Relaxed structures: P-31c Ti3O(10-11) on Fm-3m MgS(100)

2 cells of Ti3O(10-11) on 8 of MgS(100), with [1-210] along [001]; the film is strained by +1.0% and −0.9% in the plane and +0.1% along its normal. The learned potential PET-MAD placed the film on the substrate, for up to three pairs of terminations. DFT then relaxed up to 6 Å on each side of the interface, with the rest of the substrate held and the rest of the film rigid, and the same atoms of each slab alone.

The interface (56 Mg, 24 O, 56 S and 72 Ti atoms), relaxed in r2SCAN+rVV10:
208
Lattice="3.6629 3.6629 0 -14.6518 14.6518 0 0 0 43.2" pbc="T T F"
S 1.83 1.828 7.254
S -1.833 5.491 7.254
S 1.83 5.491 7.254
S -5.496 9.154 7.254
S -1.833 9.154 7.254
S -9.159 12.817 7.254
S -5.496 12.817 7.254
S -9.159 16.479 7.254
Mg -0.003 3.662 7.438
Mg 3.66 3.662 7.438
Mg -3.666 7.325 7.438
Mg -0.003 7.325 7.438
Mg -7.329 10.988 7.438
Mg -3.666 10.988 7.438
Mg -10.992 14.651 7.438
Mg -7.329 14.651 7.438
Mg 1.831 1.83 9.866
S -0.001 3.66 9.945
S 3.662 3.66 9.945
Mg -1.832 5.494 9.866
Mg 1.831 5.494 9.866
S -3.664 7.323 9.945
S -0.001 7.323 9.945
Mg -5.495 9.156 9.866
Mg -1.832 9.156 9.866
S -7.327 10.986 9.945
S -3.664 10.986 9.945
Mg -9.158 12.819 9.866
Mg -5.495 12.819 9.866
S -10.989 14.649 9.945
S -7.327 14.649 9.945
Mg -9.158 16.482 9.866
Mg 0 0 12.509
S -1.831 1.832 12.509
S 1.831 1.832 12.509
Mg -3.663 3.663 12.509
Mg 0 3.663 12.509
S -5.494 5.494 12.509
S -1.831 5.494 12.509
Mg -7.326 7.326 12.509
Mg -3.663 7.326 12.509
S -9.157 9.157 12.509
S -5.494 9.157 12.509
Mg -10.989 10.989 12.509
Mg -7.326 10.989 12.509
S -12.82 12.82 12.509
S -9.157 12.82 12.509
Mg -10.989 14.652 12.509
S 0 0 15.1
Mg -1.831 1.832 15.1
Mg 1.831 1.832 15.1
S -3.663 3.663 15.1
S 0 3.663 15.1
Mg -5.494 5.494 15.1
Mg -1.831 5.494 15.1
S -7.326 7.326 15.1
S -3.663 7.326 15.1
Mg -9.157 9.157 15.1
Mg -5.494 9.157 15.1
S -10.989 10.989 15.1
S -7.326 10.989 15.1
Mg -12.82 12.82 15.1
Mg -9.157 12.82 15.1
S -10.989 14.652 15.1
Mg 0 0 17.69
S -1.831 1.832 17.69
S 1.831 1.832 17.69
Mg -3.663 3.663 17.69
Mg 0 3.663 17.69
S -5.494 5.494 17.69
S -1.831 5.494 17.69
Mg -7.326 7.326 17.69
Mg -3.663 7.326 17.69
S -9.157 9.157 17.69
S -5.494 9.157 17.69
Mg -10.989 10.989 17.69
Mg -7.326 10.989 17.69
S -12.82 12.82 17.69
S -9.157 12.82 17.69
Mg -10.989 14.652 17.69
Mg 1.738 1.803 20.249
Mg -1.829 1.9 20.203
S 0.014 3.706 20.2
S -11.013 18.233 20.211
Mg -5.449 5.503 20.33
Mg -1.89 5.488 20.278
S -0.041 7.318 20.265
S -3.655 7.362 20.317
Mg -5.467 9.127 20.315
S -7.399 10.977 20.347
S -3.685 11.003 20.321
Mg -9.149 12.852 20.299
S -11.014 14.584 20.33
Mg -9.23 16.447 20.302
S -11 11.023 20.399
Mg -5.542 12.764 20.355
S -1.739 1.954 22.652
Mg 3.43 3.548 22.698
Mg 0.194 3.851 22.712
S 1.691 1.721 22.789
Mg -11.231 14.631 22.846
S -5.386 5.543 22.913
S -1.913 5.453 22.886
Mg -0.105 7.189 22.924
Mg -7.218 7.269 22.896
Mg -7.643 10.927 22.865
S -5.496 9.13 22.986
Mg -11.02 11.326 22.967
S -5.572 12.672 23.006
Mg -3.495 7.483 23.115
S -9.145 12.983 23.195
S -9.385 16.48 23.17
Ti -0.013 1.744 24.737
Ti -5.667 10.678 24.876
Ti -1.568 4.157 24.966
Ti -7.143 13.129 25.01
O -7.602 11.125 25.101
Ti -4.027 5.442 25.216
Ti -9.421 14.686 25.246
Ti -5.506 8.053 25.421
O -1.865 2.239 25.495
Ti -10.962 17.241 25.536
Ti -9.459 11.901 25.841
Ti 1.285 3.952 25.89
Ti -8.007 9.297 25.903
O -11.295 15.231 25.911
O -5.769 6.036 26.021
Ti -0.07 6.525 26.154
Ti -2.619 7.725 26.461
Ti -11.757 13.338 26.507
O -0.543 4.538 26.695
O -9.805 9.972 26.677
Ti -3.972 10.291 26.754
Ti -13.104 15.892 26.805
O -4.452 8.322 27.236
Ti -6.62 11.649 27.243
Ti -0.945 2.526 27.274
O -13.585 13.915 27.302
Ti -2.379 5.174 27.475
Ti -7.934 14.287 27.471
Ti -4.878 6.35 27.834
Ti -10.363 15.577 27.823
Ti 2.913 3.55 28.129
Ti -6.245 9.045 28.071
Ti -8.821 10.191 28.491
Ti 0.379 4.718 28.554
Ti -1.024 7.405 28.811
Ti -10.156 12.901 28.773
Ti -3.531 8.58 29.167
Ti -12.653 14.1 29.186
O -1.437 5.398 29.332
O -10.601 10.897 29.314
Ti -4.897 11.258 29.439
Ti 0.607 2.11 29.496
Ti -1.863 3.39 29.887
Ti -7.349 12.548 29.899
O -5.325 9.27 29.984
O -14.465 14.771 30
Ti -3.283 5.995 30.103
Ti -8.778 15.152 30.103
Ti -5.74 7.287 30.541
Ti -11.235 16.444 30.541
O -3.707 4 30.655
O -9.202 13.157 30.655
Ti 1.996 4.385 30.771
Ti -7.162 9.879 30.771
Ti -0.469 5.66 31.158
Ti -9.627 11.154 31.158
O 1.565 2.374 31.295
O -7.592 7.869 31.295
Ti -1.847 8.333 31.473
Ti -11.005 13.828 31.473
Ti -4.334 9.533 31.842
Ti -13.491 15.028 31.842
Ti -0.233 3.054 32.119
Ti -5.727 12.211 32.119
Ti -2.752 4.247 32.503
Ti -8.247 13.404 32.503
Ti -4.159 6.903 32.813
Ti -9.654 16.061 32.813
Ti 2.49 2.622 33.157
Ti -6.667 8.117 33.157
O -4.564 4.911 33.338
O -10.058 14.069 33.338
Ti 1.099 5.3 33.426
Ti -8.059 10.794 33.426
Ti -1.376 6.626 33.887
Ti -10.534 12.12 33.887
O 0.69 3.285 33.954
O -8.467 8.78 33.954
Ti -2.742 9.164 34.14
Ti -11.899 14.659 34.14
Ti 0.212 1.276 34.498
Ti -5.283 10.433 34.498
Ti -1.135 3.886 34.743
O -3.228 7.243 34.713
O -12.385 12.738 34.713
Ti -6.629 13.044 34.743
Ti -3.513 5.255 35.058
Ti -9.007 14.413 35.058
Ti -5.053 7.778 35.346
Ti -10.548 16.935 35.346
O -1.6 1.985 35.376
O -7.095 11.142 35.376
Ti 1.695 3.703 35.635
Ti -7.463 9.197 35.635
Ti 0.224 6.143 35.965
Ti -8.933 11.638 35.965

The strained slab of P-31c Ti3O(10-11) alone (24 O and 72 Ti atoms), relaxed in r2SCAN+rVV10:
96
Lattice="3.6629 3.6629 0 -14.6518 14.6518 0 0 0 25.6" pbc="T T F"
Ti -0.077 1.705 7.142
Ti -5.571 10.862 7.142
Ti -1.581 4.161 7.441
Ti -7.075 13.319 7.441
O -1.948 2.223 7.748
O -7.442 11.381 7.748
Ti -4.025 5.508 7.791
Ti -9.52 14.665 7.791
Ti -5.601 8.099 8.039
Ti -11.096 17.256 8.039
Ti 1.203 3.938 8.315
Ti -7.955 9.432 8.315
O -5.841 6.056 8.393
O -11.336 15.213 8.393
Ti -0.107 6.517 8.574
Ti -9.264 12.011 8.574
Ti -2.685 7.769 8.939
Ti -11.842 13.264 8.939
O -0.602 4.537 9.167
O -9.759 10.032 9.167
Ti -4.036 10.353 9.213
Ti -13.194 15.847 9.213
Ti -1.002 2.521 9.661
Ti -6.496 11.679 9.661
O -4.494 8.393 9.756
O -13.652 13.888 9.756
Ti -2.409 5.178 9.953
Ti -7.904 14.336 9.953
Ti -4.932 6.4 10.301
Ti -10.426 15.558 10.301
Ti 2.838 3.539 10.608
Ti -6.319 9.033 10.608
Ti 0.331 4.747 10.997
Ti -8.826 10.241 10.997
Ti -1.073 7.429 11.268
Ti -10.23 12.923 11.268
Ti -3.564 8.609 11.648
Ti -12.722 14.103 11.648
O -1.481 5.413 11.808
O -10.639 10.907 11.808
Ti 0.546 2.124 11.948
Ti -4.948 11.281 11.948
Ti -1.913 3.399 12.357
Ti -7.408 12.557 12.357
O 0.131 0.131 12.472
O -5.363 9.289 12.472
Ti -3.334 6.005 12.582
Ti -8.828 15.162 12.582
Ti -5.791 7.297 13.02
Ti -11.285 16.454 13.02
O -3.758 4.01 13.134
O -9.252 13.167 13.134
Ti 1.945 4.395 13.25
Ti -7.212 9.89 13.25
Ti -0.52 5.67 13.636
Ti -9.677 11.164 13.636
O 1.514 2.384 13.774
O -7.643 7.879 13.774
Ti -1.898 8.344 13.952
Ti -11.056 13.838 13.952
Ti -4.385 9.543 14.321
Ti -13.542 15.038 14.321
Ti -0.283 3.064 14.598
Ti -5.778 12.221 14.598
Ti -2.803 4.257 14.982
Ti -8.297 13.415 14.982
Ti -4.21 6.914 15.292
Ti -9.704 16.071 15.292
Ti 2.439 2.632 15.636
Ti -6.718 8.127 15.636
O -4.614 4.921 15.817
O -10.109 14.079 15.817
Ti 1.048 5.31 15.905
Ti -8.109 10.804 15.905
O 0.639 3.295 16.433
Ti -1.427 6.636 16.366
O -8.518 8.79 16.433
Ti -10.584 12.13 16.366
Ti -2.792 9.174 16.619
Ti -11.95 14.669 16.619
Ti 0.161 1.286 16.976
Ti -5.333 10.444 16.976
Ti -1.186 3.897 17.222
O -3.279 7.254 17.192
O -12.436 12.748 17.192
Ti -6.68 13.054 17.222
Ti -3.563 5.266 17.537
Ti -9.058 14.423 17.537
Ti -5.104 7.788 17.825
Ti -10.598 16.946 17.825
O -1.651 1.995 17.855
O -7.145 11.152 17.855
Ti 1.644 3.713 18.114
Ti -7.513 9.207 18.114
Ti 0.174 6.154 18.443
Ti -8.984 11.648 18.443

The interface (56 Mg, 24 O, 56 S and 72 Ti atoms), relaxed in r2SCAN+rVV10:
208
Lattice="3.6629 3.6629 0 -14.6518 14.6518 0 0 0 43.2" pbc="T T F"
S 1.83 1.828 7.253
S -1.833 5.491 7.253
S 1.83 5.491 7.253
S -5.496 9.154 7.253
S -1.833 9.154 7.253
S -9.159 12.817 7.253
S -5.496 12.817 7.253
S -9.159 16.479 7.253
Mg -0.003 3.662 7.437
Mg 3.66 3.662 7.437
Mg -3.666 7.325 7.437
Mg -0.003 7.325 7.437
Mg -7.329 10.988 7.437
Mg -3.666 10.988 7.437
Mg -10.992 14.651 7.437
Mg -7.329 14.651 7.437
Mg 1.831 1.83 9.865
S -0.001 3.66 9.944
S 3.662 3.66 9.944
Mg -1.832 5.494 9.865
Mg 1.831 5.494 9.865
S -3.664 7.323 9.944
S -0.001 7.323 9.944
Mg -5.495 9.156 9.865
Mg -1.832 9.156 9.865
S -7.327 10.986 9.944
S -3.664 10.986 9.944
Mg -9.158 12.819 9.865
Mg -5.495 12.819 9.865
S -10.989 14.649 9.944
S -7.327 14.649 9.944
Mg -9.158 16.482 9.865
Mg 0 0 12.508
S -1.831 1.832 12.508
S 1.831 1.832 12.508
Mg -3.663 3.663 12.508
Mg 0 3.663 12.508
S -5.494 5.494 12.508
S -1.831 5.494 12.508
Mg -7.326 7.326 12.508
Mg -3.663 7.326 12.508
S -9.157 9.157 12.508
S -5.494 9.157 12.508
Mg -10.989 10.989 12.508
Mg -7.326 10.989 12.508
S -12.82 12.82 12.508
S -9.157 12.82 12.508
Mg -10.989 14.652 12.508
S 0 0 15.098
Mg -1.831 1.832 15.098
Mg 1.831 1.832 15.098
S -3.663 3.663 15.098
S 0 3.663 15.098
Mg -5.494 5.494 15.098
Mg -1.831 5.494 15.098
S -7.326 7.326 15.098
S -3.663 7.326 15.098
Mg -9.157 9.157 15.098
Mg -5.494 9.157 15.098
S -10.989 10.989 15.098
S -7.326 10.989 15.098
Mg -12.82 12.82 15.098
Mg -9.157 12.82 15.098
S -10.989 14.652 15.098
Mg 0 0 17.689
S -1.831 1.832 17.689
S 1.831 1.832 17.689
Mg -3.663 3.663 17.689
Mg 0 3.663 17.689
S -5.494 5.494 17.689
S -1.831 5.494 17.689
Mg -7.326 7.326 17.689
Mg -3.663 7.326 17.689
S -9.157 9.157 17.689
S -5.494 9.157 17.689
Mg -10.989 10.989 17.689
Mg -7.326 10.989 17.689
S -12.82 12.82 17.689
S -9.157 12.82 17.689
Mg -10.989 14.652 17.689
Mg -1.782 1.91 20.215
S 0.083 3.698 20.218
S -0.04 7.292 20.219
Mg 1.875 1.896 20.257
Mg -5.495 5.534 20.274
Mg -1.915 5.475 20.276
S -3.654 7.343 20.257
Mg -5.511 9.093 20.307
S -11.004 11.038 20.325
S -7.354 10.99 20.292
S -3.707 10.962 20.286
Mg -9.12 12.838 20.334
Mg -5.48 12.772 20.298
S -14.596 14.697 20.373
S -11.024 14.658 20.377
Mg -9.215 16.492 20.363
S -1.729 2.037 22.704
Mg 0.215 3.894 22.667
S -1.972 5.414 22.847
S -5.46 5.547 22.791
Mg -0.224 7.178 22.762
Mg -7.329 10.824 22.828
Mg -10.929 11.242 22.847
Mg -3.546 7.44 22.878
S -5.575 9.029 22.939
S -5.482 12.73 22.881
Mg -11.239 14.697 22.892
Mg -3.834 10.801 23.118
S -9.087 12.851 23.059
S -9.254 16.476 23.116
Mg 0.052 0.453 23.182
S 1.955 2.082 23.328
Ti -1.617 3.597 24.669
Ti -7.107 12.915 24.742
Ti -3.931 5.344 24.922
Ti -9.357 14.438 24.992
Ti -5.435 7.857 25.194
Ti -10.905 16.849 25.225
O -11.338 14.891 25.435
Ti 1.277 3.731 25.488
Ti -7.933 9.184 25.456
O -5.75 5.906 25.715
Ti -9.369 11.771 25.771
Ti -0.182 6.303 25.858
Ti -11.831 13.078 26.149
Ti -13.292 15.569 26.116
Ti -2.627 7.624 26.162
O -0.554 4.258 26.295
O -9.714 9.725 26.337
Ti -3.964 10.164 26.401
Ti -1.023 2.289 26.928
Ti -6.544 11.38 26.865
O -4.457 8.182 26.961
O -10.004 17.315 26.96
Ti -2.403 4.873 27.132
Ti -7.907 14.012 27.185
Ti -4.841 6.173 27.511
Ti -10.434 15.307 27.452
Ti 2.803 3.234 27.739
O 0.779 6.537 27.691
O -8.388 11.991 27.656
Ti -6.296 8.797 27.755
Ti 0.354 4.532 28.168
Ti -8.808 9.991 28.151
Ti -10.182 12.713 28.425
Ti -1.03 7.217 28.461
Ti -3.546 8.381 28.832
Ti -12.717 13.873 28.778
Ti 0.551 1.864 29.121
Ti -4.945 11.028 29.134
Ti -1.927 3.09 29.531
Ti -7.439 12.222 29.512
O -5.364 9.023 29.641
O -10.864 18.176 29.615
Ti -3.332 5.769 29.814
Ti -8.84 14.919 29.793
Ti -5.785 7.03 30.199
Ti -11.28 16.188 30.199
O -3.746 3.753 30.31
O -9.24 12.91 30.31
Ti 1.948 4.131 30.428
Ti -7.209 9.625 30.428
Ti -0.509 5.423 30.866
Ti -9.666 10.917 30.866
O 1.526 2.133 30.965
O -3.969 11.29 30.965
Ti -1.936 8.028 31.095
Ti -11.093 13.523 31.095
Ti -4.386 9.29 31.479
Ti -13.543 14.784 31.479
O -2.366 6.01 31.616
O -7.86 15.167 31.616
Ti -0.279 2.804 31.787
Ti -5.773 11.962 31.787
Ti -2.76 4.008 32.153
Ti -8.254 13.166 32.153
Ti -4.166 6.67 32.452
Ti -9.66 15.827 32.452
Ti -6.694 7.853 32.838
Ti -12.188 17.011 32.838
Ti 1.061 5.041 33.126
Ti -8.097 10.535 33.126
Ti -1.466 6.258 33.475
Ti -10.623 11.752 33.475
O 0.652 3.022 33.632
O -8.505 8.517 33.632
Ti -2.887 8.917 33.834
Ti -12.044 14.411 33.834
Ti 0.159 1.03 34.139
Ti -5.335 10.187 34.139
O -3.271 6.909 34.328
O -8.765 16.066 34.328
Ti -1.16 3.608 34.45
Ti -6.654 12.766 34.45
Ti -3.66 4.863 34.804
Ti -9.155 14.021 34.804
O -1.626 1.718 35.078
Ti -5.164 7.361 35.054
O -7.121 10.875 35.078
Ti -10.658 16.518 35.054
Ti 1.662 3.45 35.317
Ti -7.495 8.944 35.317
O -5.441 5.506 35.616
O -10.935 14.663 35.616
Ti 0.171 5.896 35.662
Ti -8.986 11.39 35.662
Ti -2.212 7.346 35.965
Ti -11.369 12.841 35.965

The strained slab of P-31c Ti3O(10-11) alone (24 O and 72 Ti atoms), relaxed in r2SCAN+rVV10:
96
Lattice="3.6629 3.6629 0 -14.6518 14.6518 0 0 0 25.6" pbc="T T F"
Ti -1.564 3.821 7.123
Ti -7.058 12.981 7.122
Ti -3.984 5.359 7.487
Ti -9.478 14.517 7.487
Ti -5.487 7.892 7.768
Ti -10.981 17.049 7.768
O -5.85 5.947 8.026
O -11.345 15.105 8.026
Ti 1.264 3.89 8.063
Ti -7.893 9.384 8.063
Ti -0.177 6.382 8.32
Ti -9.334 11.876 8.32
Ti -2.704 7.681 8.633
Ti -11.862 13.175 8.633
O -0.598 4.346 8.808
O -9.755 9.84 8.808
Ti -4.012 10.218 8.876
Ti -13.169 15.713 8.876
Ti -1.052 2.361 9.375
Ti -6.546 11.519 9.375
O -4.509 8.26 9.491
O -13.666 13.755 9.491
Ti -2.419 4.979 9.63
Ti -7.913 14.136 9.63
Ti -4.909 6.26 9.982
Ti -10.404 15.417 9.982
O -2.882 2.981 10.175
O -8.376 12.138 10.175
Ti 2.822 3.384 10.267
Ti -6.335 8.878 10.267
Ti 0.333 4.636 10.661
Ti -8.824 10.13 10.661
Ti -1.044 7.32 10.928
Ti -10.201 12.815 10.928
Ti -3.572 8.473 11.318
Ti -12.73 13.968 11.318
Ti 0.518 1.973 11.632
Ti -4.977 11.131 11.632
Ti -1.955 3.182 12.023
Ti -7.45 12.339 12.023
O -5.386 9.124 12.144
O -14.544 14.618 12.144
Ti -3.361 5.864 12.302
Ti -8.855 15.021 12.302
Ti -5.808 7.133 12.702
Ti -11.303 16.29 12.702
O -3.769 3.855 12.813
O -9.264 13.012 12.813
Ti 1.925 4.233 12.93
Ti -7.232 9.727 12.93
Ti -0.532 5.525 13.368
Ti -9.689 11.02 13.368
O 1.503 2.235 13.468
O -7.655 7.73 13.468
Ti -1.959 8.131 13.598
Ti -11.117 13.625 13.598
Ti -4.409 9.392 13.981
Ti -13.566 14.886 13.981
O -2.389 6.112 14.119
O -11.546 11.607 14.119
Ti -0.302 2.906 14.29
Ti -5.796 12.064 14.29
Ti -2.783 4.111 14.656
Ti -8.277 13.268 14.656
Ti -4.189 6.772 14.955
Ti -9.684 15.929 14.955
Ti 2.44 2.461 15.341
Ti -6.717 7.955 15.341
Ti 1.037 5.143 15.628
Ti -8.12 10.637 15.628
Ti -1.489 6.36 15.978
Ti -10.647 11.854 15.978
O 0.629 3.124 16.134
O -8.529 8.619 16.134
Ti -2.91 9.019 16.337
Ti -12.068 14.514 16.337
Ti 0.136 1.132 16.642
Ti -5.359 10.289 16.642
O -3.294 7.011 16.83
O -12.451 12.505 16.83
Ti -1.183 3.71 16.953
Ti -6.678 12.868 16.953
Ti -3.683 4.965 17.306
Ti -9.178 14.123 17.306
O -1.65 1.82 17.581
Ti -5.187 7.463 17.556
O -7.144 10.977 17.581
Ti -10.681 16.621 17.556
Ti 1.639 3.552 17.819
Ti -7.518 9.047 17.819
O -5.464 5.608 18.119
O -10.959 14.765 18.119
Ti 0.148 5.998 18.164
Ti -9.009 11.492 18.164
Ti -2.235 7.448 18.468
Ti -11.392 12.943 18.468

The interface (56 Mg, 24 O, 56 S and 72 Ti atoms), relaxed in r2SCAN+rVV10:
208
Lattice="3.6629 3.6629 0 -14.6518 14.6518 0 0 0 43.2" pbc="T T F"
S 1.83 1.828 7.206
S -1.833 5.491 7.206
S 1.83 5.491 7.206
S -5.496 9.154 7.206
S -1.833 9.154 7.206
S -9.159 12.817 7.206
S -5.496 12.817 7.206
S -9.159 16.479 7.206
Mg -0.003 3.662 7.39
Mg 3.66 3.662 7.39
Mg -3.666 7.325 7.39
Mg -0.003 7.325 7.39
Mg -7.329 10.988 7.39
Mg -3.666 10.988 7.39
Mg -10.992 14.651 7.39
Mg -7.329 14.651 7.39
Mg 1.831 1.83 9.818
Mg -1.832 5.494 9.818
Mg 1.831 5.494 9.818
Mg -5.495 9.156 9.818
Mg -1.832 9.156 9.818
Mg -9.158 12.819 9.818
Mg -5.495 12.819 9.818
Mg -9.158 16.482 9.818
S -0.001 3.66 9.898
S 3.662 3.66 9.898
S -3.664 7.323 9.898
S -0.001 7.323 9.898
S -7.327 10.986 9.898
S -3.664 10.986 9.898
S -10.989 14.649 9.898
S -7.327 14.649 9.898
Mg 0 0 12.461
S -1.831 1.832 12.461
S 1.831 1.832 12.461
Mg -3.663 3.663 12.461
Mg 0 3.663 12.461
S -5.494 5.494 12.461
S -1.831 5.494 12.461
Mg -7.326 7.326 12.461
Mg -3.663 7.326 12.461
S -9.157 9.157 12.461
S -5.494 9.157 12.461
Mg -10.989 10.989 12.461
Mg -7.326 10.989 12.461
S -12.82 12.82 12.461
S -9.157 12.82 12.461
Mg -10.989 14.652 12.461
S 0 0 15.052
Mg -1.831 1.832 15.052
Mg 1.831 1.832 15.052
S -3.663 3.663 15.052
S 0 3.663 15.052
Mg -5.494 5.494 15.052
Mg -1.831 5.494 15.052
S -7.326 7.326 15.052
S -3.663 7.326 15.052
Mg -9.157 9.157 15.052
Mg -5.494 9.157 15.052
S -10.989 10.989 15.052
S -7.326 10.989 15.052
Mg -12.82 12.82 15.052
Mg -9.157 12.82 15.052
S -10.989 14.652 15.052
Mg 0 0 17.642
S -1.831 1.832 17.642
S 1.831 1.832 17.642
Mg -3.663 3.663 17.642
Mg 0 3.663 17.642
S -5.494 5.494 17.642
S -1.831 5.494 17.642
Mg -7.326 7.326 17.642
Mg -3.663 7.326 17.642
S -9.157 9.157 17.642
S -5.494 9.157 17.642
Mg -10.989 10.989 17.642
Mg -7.326 10.989 17.642
S -12.82 12.82 17.642
S -9.157 12.82 17.642
Mg -10.989 14.652 17.642
Mg -12.706 16.474 20.119
S 0.041 0.054 20.163
S -0.03 3.657 20.175
Mg 1.787 5.472 20.214
Mg -9.216 12.834 20.219
Mg -12.792 12.898 20.248
S -10.917 14.661 20.194
Mg -1.849 5.52 20.254
S -3.723 7.275 20.278
S 0.023 7.301 20.281
Mg -5.53 9.117 20.297
Mg -1.857 9.059 20.311
Mg -9.095 9.18 20.27
S -3.682 10.937 20.274
S -7.328 11.068 20.309
S -7.356 14.663 20.299
S 1.889 1.964 22.532
Mg -0.16 3.502 22.611
Mg -14.482 14.78 22.636
Mg -7.715 14.718 22.717
S -1.805 5.486 22.822
S -9.012 9.217 22.817
S -5.561 9.008 22.93
Mg -3.721 10.726 22.857
Mg -3.552 3.702 23.037
Mg -3.879 7.1 23.017
S -1.933 8.953 22.967
Mg -7.283 11.353 22.996
S 1.774 5.378 23.076
S -12.697 13.093 23.161
S -9.292 12.759 23.361
Mg -11.11 15.588 24.058
Ti 1.853 3.374 24.647
Ti -7.288 9.142 24.768
Ti -9.684 10.412 24.916
O -4.069 10.862 24.941
Ti -0.455 5.012 24.975
O 1.355 1.577 25.249
Ti -1.927 7.564 25.217
Ti -11.112 12.881 25.234
Ti -0.584 2.171 25.444
Ti -4.423 8.944 25.464
Ti -13.629 14.268 25.527
O -7.864 14.614 25.6
O -2.246 5.624 25.762
Ti -8.304 12.659 26.009
Ti -5.723 11.564 26.082
Ti -2.778 3.692 26.228
O 2.865 3.834 26.353
O -6.173 9.484 26.364
Ti -4.112 6.218 26.456
Ti -9.621 15.256 26.59
Ti -6.601 7.413 26.715
Ti -12.186 16.461 26.875
O -0.956 7.879 26.999
O -10.112 13.264 26.965
Ti 1.065 4.564 27.175
Ti -8.026 10.093 27.185
Ti -10.506 11.238 27.474
Ti -1.344 5.869 27.561
Ti -2.777 8.506 27.774
Ti -11.951 13.876 27.791
Ti 0.171 0.429 28.197
Ti -5.301 9.647 28.199
Ti -1.197 3.166 28.472
Ti -6.781 12.28 28.536
Ti -9.212 13.478 28.835
Ti -3.698 4.382 28.889
O 2.042 4.789 28.994
O -7.14 10.265 29.048
Ti -5.122 7.027 29.17
Ti -10.628 16.131 29.184
Ti -7.579 8.253 29.53
Ti 1.598 2.774 29.586
O -1.861 8.679 29.675
O -11.025 14.134 29.677
Ti 0.198 5.394 29.819
Ti -8.986 10.873 29.846
Ti -2.282 6.669 30.235
Ti -11.439 12.163 30.235
O -0.249 3.382 30.35
O -5.744 12.539 30.35
Ti -3.704 9.261 30.465
Ti -12.861 14.756 30.465
Ti -0.663 1.372 30.846
Ti -6.157 10.53 30.846
O -4.135 7.26 30.997
O -9.63 16.418 30.997
Ti -2.067 4.046 31.136
Ti -7.561 13.204 31.136
Ti -4.549 5.264 31.521
Ti -10.043 14.422 31.521
Ti -5.934 7.929 31.834
Ti -11.428 17.086 31.834
Ti 0.69 3.594 32.219
Ti -8.467 9.088 32.219
Ti -0.702 6.271 32.508
Ti -9.859 11.766 32.508
Ti -3.195 7.507 32.87
Ti -12.353 13.001 32.87
O -1.125 4.264 32.99
O -6.619 13.422 32.99
Ti 0.892 1.006 33.149
Ti -4.602 10.163 33.149
Ti -1.607 2.274 33.511
Ti -7.101 11.431 33.511
O -5.005 8.156 33.672
O -10.5 17.313 33.672
Ti -2.973 4.874 33.775
Ti -8.467 14.032 33.775
Ti -5.481 6.156 34.234
Ti -10.975 15.314 34.234
O 0.238 6.579 34.392
O -8.919 12.073 34.392
Ti 2.327 3.234 34.484
Ti -6.83 8.728 34.484
Ti -0.176 4.54 34.827
Ti -9.333 10.034 34.827
Ti -1.65 7.055 35.082
O -3.644 10.496 35.105
Ti -10.807 12.55 35.082
O -12.801 15.99 35.105
Ti -4.011 8.564 35.364
Ti -13.168 14.058 35.364
Ti -0.03 1.878 35.668
Ti -5.524 11.035 35.668
Ti -2.371 3.409 36.032
Ti -7.865 12.567 36.032

The strained slab of P-31c Ti3O(10-11) alone (24 O and 72 Ti atoms), relaxed in r2SCAN+rVV10:
96
Lattice="3.6629 3.6629 0 -14.6518 14.6518 0 0 0 25.6" pbc="T T F"
Ti 1.988 3.534 7.075
Ti -7.17 9.029 7.076
Ti -0.441 4.965 7.44
Ti -9.599 10.46 7.439
O 1.459 1.754 7.509
O -4.035 10.912 7.508
Ti -1.937 7.478 7.761
Ti -11.095 12.972 7.761
O -2.305 5.535 7.989
Ti -4.388 9.01 7.963
Ti -13.548 14.504 7.962
O -7.8 14.692 7.989
Ti -0.311 2.323 8.244
Ti -5.802 11.484 8.248
Ti -2.821 3.609 8.586
Ti -8.316 12.765 8.586
O 2.943 3.964 8.803
O -6.212 9.461 8.802
Ti -4.077 6.175 8.925
Ti -9.572 15.332 8.926
Ti -6.564 7.438 9.243
Ti -12.06 16.593 9.245
O -0.947 7.862 9.473
O -10.104 13.356 9.472
Ti 1.143 4.609 9.607
Ti -8.013 10.105 9.607
Ti -1.361 5.844 9.949
Ti -10.518 11.338 9.949
Ti -2.787 8.494 10.211
Ti -11.944 13.988 10.211
Ti 0.206 0.534 10.642
Ti -5.288 9.692 10.642
Ti -1.209 3.193 10.928
Ti -6.705 12.35 10.929
Ti -3.692 4.387 11.303
Ti -9.187 13.544 11.303
O 2.045 4.834 11.464
O -7.112 10.328 11.464
Ti -5.106 7.052 11.614
Ti -10.6 16.209 11.614
Ti 1.612 2.82 11.998
Ti -7.545 8.315 11.997
O -1.847 8.709 12.109
O -11.004 14.203 12.109
Ti 0.2 5.435 12.255
Ti -8.958 10.929 12.255
Ti -2.262 6.721 12.672
Ti -11.419 12.215 12.672
O -0.229 3.434 12.787
O -5.723 12.591 12.787
Ti -3.683 9.314 12.902
Ti -12.841 14.808 12.902
Ti -0.642 1.425 13.283
Ti -6.137 10.582 13.283
O -4.115 7.313 13.434
O -9.609 16.47 13.434
Ti -2.047 4.099 13.573
Ti -7.541 13.256 13.573
Ti -4.529 5.317 13.958
Ti -10.023 14.474 13.958
Ti -5.913 7.981 14.271
Ti -11.408 17.138 14.271
Ti 0.711 3.646 14.656
Ti -8.447 9.141 14.656
Ti -0.682 6.324 14.945
Ti -9.839 11.818 14.945
Ti -3.175 7.559 15.307
Ti -12.333 13.053 15.307
O -1.104 4.317 15.427
O -6.599 13.474 15.427
Ti 0.913 1.058 15.586
Ti -4.582 10.215 15.586
Ti -1.587 2.326 15.948
Ti -7.081 11.483 15.948
O -4.985 8.208 16.109
O -10.48 17.366 16.109
Ti -2.953 4.927 16.212
Ti -8.447 14.084 16.212
Ti -5.46 6.208 16.671
Ti -10.955 15.366 16.671
O 0.258 6.631 16.829
O -8.899 12.125 16.829
Ti 2.347 3.286 16.921
Ti -6.81 8.78 16.921
Ti -0.155 4.592 17.263
Ti -9.313 10.086 17.263
Ti -1.63 7.108 17.519
O -3.624 10.548 17.542
Ti -10.787 12.602 17.519
O -12.781 16.042 17.542
Ti -3.991 8.616 17.8
Ti -13.148 14.11 17.8
Ti -0.009 1.93 18.105
Ti -5.504 11.087 18.105
Ti -2.351 3.462 18.469
Ti -7.845 12.619 18.469
